Relaxed structures: F-43m BeS(100) on Pnnm OsSb2(101)

4 cells of BeS(100) on 1 of OsSb2(101), with [01-1] along [010]; the film is strained by −1.6% and −2.6% in the plane and +1.8% along its normal. The learned potential PET-MAD placed the film on the substrate, for up to three pairs of terminations. DFT then relaxed up to 6 Å on each side of the interface, with the rest of the substrate held and the rest of the film rigid, and the same atoms of each slab alone.

The strained slab of F-43m BeS(100) alone (32 Be and 32 S atoms), relaxed in r2SCAN+rVV10:
64
Lattice="6.7031 0 0 0 6.7681 0 0 0 32" pbc="T T F"
Be 0.003 0.786 7.099
Be 3.356 4.17 7.101
S 1.84 0.787 7.33
S 4.87 0.789 7.335
S 1.52 4.172 7.335
S 5.192 4.171 7.331
Be 1.678 2.478 8.602
Be 5.032 2.482 8.602
Be 1.68 5.866 8.602
Be 5.03 5.864 8.601
S 0.004 2.475 9.849
S 3.356 2.488 9.848
S 0.004 5.872 9.847
S 3.356 5.859 9.848
Be 0.003 0.789 11.079
Be 3.355 0.789 11.069
Be 0.004 4.174 11.069
Be 3.355 4.173 11.079
S 1.679 0.789 12.304
S 5.031 0.789 12.304
S 1.679 4.173 12.304
S 5.031 4.173 12.304
Be 1.679 2.481 13.537
Be 5.031 2.481 13.537
Be 1.679 5.865 13.537
Be 5.031 5.865 13.537
S 0.004 2.481 14.78
S 3.355 2.481 14.78
S 0.004 5.865 14.78
S 3.355 5.865 14.78
Be 0.004 0.789 16.013
Be 3.355 0.789 16.013
Be 0.004 4.173 16.013
Be 3.355 4.173 16.013
S 1.679 0.789 17.256
S 5.031 0.789 17.256
S 1.679 4.173 17.256
S 5.031 4.173 17.256
Be 1.679 2.481 18.489
Be 5.031 2.481 18.489
Be 1.679 5.865 18.489
Be 5.031 5.865 18.489
S 0.004 2.481 19.732
S 3.355 2.481 19.732
S 0.004 5.865 19.732
S 3.355 5.865 19.732
Be 3.355 0.789 20.945
Be 0.003 4.173 20.945
Be 0.003 0.789 20.952
Be 3.355 4.173 20.952
S 1.684 0.786 22.187
S 5.025 0.789 22.186
S 1.674 4.173 22.186
S 5.035 4.17 22.187
Be 1.681 2.479 23.421
Be 5.03 2.479 23.425
Be 1.679 5.863 23.425
Be 5.032 5.863 23.421
S 0.005 2.329 24.702
S 3.352 2.636 24.703
S 3.357 5.713 24.702
S 0.001 6.02 24.703
Be 3.357 0.791 24.901
Be 0.006 4.175 24.901

The interface (32 Be, 16 Os, 32 S and 32 Sb atoms), relaxed in r2SCAN+rVV10:
112
Lattice="6.7031 0 0 0 6.7681 0 0 0 56" pbc="T T F"
Sb 2.369 3.094 6.871
Sb 0.98 6.474 6.88
Os 3.264 0.741 7.457
Os 0.084 4.124 7.455
Sb 5.731 1.724 7.628
Sb 4.324 5.114 7.621
Sb 2.399 1.544 9.703
Sb 0.954 4.922 9.702
Os 6.688 2.47 10.187
Os 3.365 5.856 10.185
Sb 5.758 0.067 10.655
Sb 4.299 3.457 10.654
Sb 0.948 3.354 12.496
Sb 2.403 6.738 12.496
Os 0 0.918 13.01
Os 3.352 4.302 13.01
Sb 4.3 1.867 13.524
Sb 5.755 5.251 13.524
Sb 0.948 1.816 15.332
Sb 2.403 5.2 15.332
Os 3.352 2.765 15.846
Os 0 6.149 15.846
Sb 4.3 0.33 16.36
Sb 5.755 3.714 16.36
Sb 0.948 0.279 18.167
Sb 2.403 3.663 18.167
Os 3.352 1.228 18.681
Os 0 4.612 18.681
Sb 5.755 2.176 19.196
Sb 4.3 5.56 19.196
Sb 2.403 2.126 21.003
Sb 0.948 5.51 21.003
Os 0 3.075 21.517
Os 3.352 6.459 21.517
Sb 5.755 0.639 22.031
Sb 4.3 4.023 22.031
Sb 2.409 0.541 23.849
Sb 0.944 3.925 23.849
Os 0.016 1.507 24.355
Os 3.337 4.891 24.355
Sb 4.314 2.443 24.87
Sb 5.742 5.828 24.87
Sb 0.934 2.491 26.712
Sb 2.421 5.875 26.713
Os 6.618 0.13 27.014
Os 3.44 3.515 27.015
Sb 4.232 1.01 27.917
Sb 5.827 4.394 27.917
S 0.624 0.19 29.308
S 2.734 3.574 29.309
Be 3.398 1.897 30.283
Be 6.664 5.281 30.282
Be 0.14 1.537 30.659
Be 3.219 4.921 30.66
S 5.069 1.869 31.611
S 4.994 5.253 31.611
S 1.798 1.768 31.778
S 1.561 5.152 31.778
Be 5.012 0.154 32.893
Be 5.05 3.538 32.893
Be 1.674 0.082 32.983
Be 1.685 3.467 32.983
S 3.366 0.111 34.178
S 6.678 0.121 34.171
S 3.384 3.505 34.172
S 6.695 3.495 34.178
Be 0.003 1.808 35.401
Be 3.355 1.808 35.401
Be 0.003 5.192 35.401
Be 3.355 5.192 35.401
S 1.679 1.808 36.645
S 5.03 1.808 36.645
S 1.679 5.192 36.645
S 5.03 5.192 36.645
Be 1.679 0.115 37.877
Be 5.03 0.115 37.877
Be 1.679 3.5 37.877
Be 5.03 3.5 37.877
S 0.003 0.116 39.121
S 3.355 0.116 39.121
S 0.003 3.5 39.121
S 3.355 3.5 39.121
Be 0.003 1.808 40.353
Be 3.355 1.808 40.353
Be 0.003 5.192 40.353
Be 3.355 5.192 40.353
S 1.679 1.808 41.597
S 5.03 1.808 41.597
S 1.679 5.192 41.597
S 5.03 5.192 41.597
Be 1.679 0.115 42.83
Be 5.03 0.115 42.83
Be 1.679 3.5 42.83
Be 5.03 3.5 42.83
S 0.003 0.116 44.054
S 3.355 0.114 44.075
S 0.003 3.498 44.075
S 3.355 3.5 44.054
Be 0.002 1.785 45.288
Be 3.354 1.828 45.286
Be 0.002 5.212 45.286
Be 3.354 5.169 45.288
S 1.679 1.805 46.538
S 5.029 1.806 46.537
S 1.677 5.19 46.537
S 5.03 5.189 46.538
Be 2.083 0.113 47.66
Be 4.621 0.113 47.657
Be 1.269 3.497 47.657
Be 5.435 3.497 47.66
S 3.354 0.118 49.1
S 0.002 3.502 49.1

The strained slab of F-43m BeS(100) alone (32 Be and 32 S atoms), relaxed in r2SCAN+rVV10:
64
Lattice="6.7031 0 0 0 6.7681 0 0 0 33.6" pbc="T T F"
S 6.7 0.022 6.806
S 3.348 3.406 6.805
Be 6.701 1.309 8.226
Be 3.349 2.119 8.225
Be 3.349 4.693 8.225
Be 6.701 5.503 8.226
S 1.673 1.715 9.379
S 5.025 1.715 9.379
S 1.674 5.099 9.379
S 5.024 5.099 9.379
Be 1.696 0.023 10.622
Be 5.004 0.023 10.621
Be 1.653 3.407 10.622
Be 5.048 3.407 10.621
S 6.702 0.025 11.848
S 3.351 3.409 11.848
S 3.351 0.025 11.865
S 6.702 3.409 11.865
Be 0 1.717 13.081
Be 3.352 1.717 13.081
Be 0 5.101 13.081
Be 3.352 5.101 13.081
S 1.676 1.717 14.325
S 5.027 1.717 14.325
S 1.676 5.101 14.325
S 5.027 5.101 14.325
Be 1.676 0.025 15.557
Be 5.027 0.025 15.557
Be 1.676 3.409 15.557
Be 5.027 3.409 15.557
S 0 0.025 16.801
S 3.352 0.025 16.801
S 0 3.409 16.801
S 3.352 3.409 16.801
Be 0 1.717 18.033
Be 3.352 1.717 18.033
Be 0 5.101 18.033
Be 3.352 5.101 18.033
S 1.676 1.717 19.277
S 5.027 1.717 19.277
S 1.676 5.101 19.277
S 5.027 5.101 19.277
Be 1.676 0.025 20.509
Be 5.027 0.025 20.509
Be 1.676 3.409 20.509
Be 5.027 3.409 20.509
S 0 0.025 21.734
S 3.352 3.409 21.734
S 3.352 0.023 21.755
S 0 3.407 21.755
Be 3.351 1.738 22.966
Be 6.702 1.694 22.968
Be 0 5.122 22.966
Be 3.351 5.078 22.968
S 1.676 1.715 24.218
S 5.026 1.716 24.217
S 1.674 5.1 24.217
S 5.027 5.099 24.218
Be 2.08 0.023 25.34
Be 4.618 0.023 25.337
Be 1.266 3.407 25.337
Be 5.432 3.407 25.34
S 3.351 0.028 26.78
S -0.001 3.412 26.78
